Relaxed crystal structures

La2Fe2As3 (P2/c), relaxed in r2SCAN:
{"group": "P2/c", "cell": {"a": 10.938, "b": 4.195, "c": 7.223, "beta": 101.92}, "sites": [["La", "4g", 0.1712, 0.2414, 0.1384], ["Fe", "4g", 0.428, 0.2271, 0.8854], ["As", "2e", 0, 0.7433, 0.25], ["As", "4g", 0.3487, 0.2717, 0.5247]]}

La8Fe2As9 (C2/m), relaxed in r2SCAN:
{"group": "C2/m", "cell": {"a": 7.481, "b": 4.326, "c": 32.272, "beta": 94.95}, "sites": [["La", "4i", 0.0632, 0, 0.1687], ["La", "4i", 0.2286, 0, 0.719], ["La", "4i", 0.3544, 0, 0.0562], ["La", "4i", 0.4783, 0, 0.3929], ["Fe", "4i", 0.1788, 0, 0.4759], ["As", "2a", 0, 0, 0], ["As", "4i", 0.1263, 0, 0.338], ["As", "4i", 0.1603, 0, 0.5499], ["As", "4i", 0.2912, 0, 0.8873], ["As", "4i", 0.4175, 0, 0.2254]]}

Y8Fe2As9 (C2/m), relaxed in r2SCAN:
{"group": "C2/m", "cell": {"a": 7.083, "b": 4.091, "c": 30.458, "beta": 94.83}, "sites": [["Y", "4i", 0.0601, 0, 0.1668], ["Y", "4i", 0.2336, 0, 0.7222], ["Y", "4i", 0.3534, 0, 0.0556], ["Y", "4i", 0.4715, 0, 0.3885], ["Fe", "4i", 0.1698, 0, 0.475], ["As", "2a", 0, 0, 0], ["As", "4i", 0.1203, 0, 0.3341], ["As", "4i", 0.1689, 0, 0.5543], ["As", "4i", 0.2931, 0, 0.8886], ["As", "4i", 0.4137, 0, 0.2227]]}

Y8Fe2As9 (C2/m), relaxed in PBE:
{"group": "C2/m", "cell": {"a": 7.069, "b": 4.086, "c": 30.379, "beta": 94.58}, "sites": [["Y", "4i", 0.0577, 0, 0.1676], ["Y", "4i", 0.2375, 0, 0.721], ["Y", "4i", 0.3526, 0, 0.0559], ["Y", "4i", 0.4669, 0, 0.3899], ["Fe", "4i", 0.166, 0, 0.4739], ["As", "2a", 0, 0, 0], ["As", "4i", 0.1154, 0, 0.3354], ["As", "4i", 0.1773, 0, 0.5515], ["As", "4i", 0.2948, 0, 0.8882], ["As", "4i", 0.4103, 0, 0.2236]]}
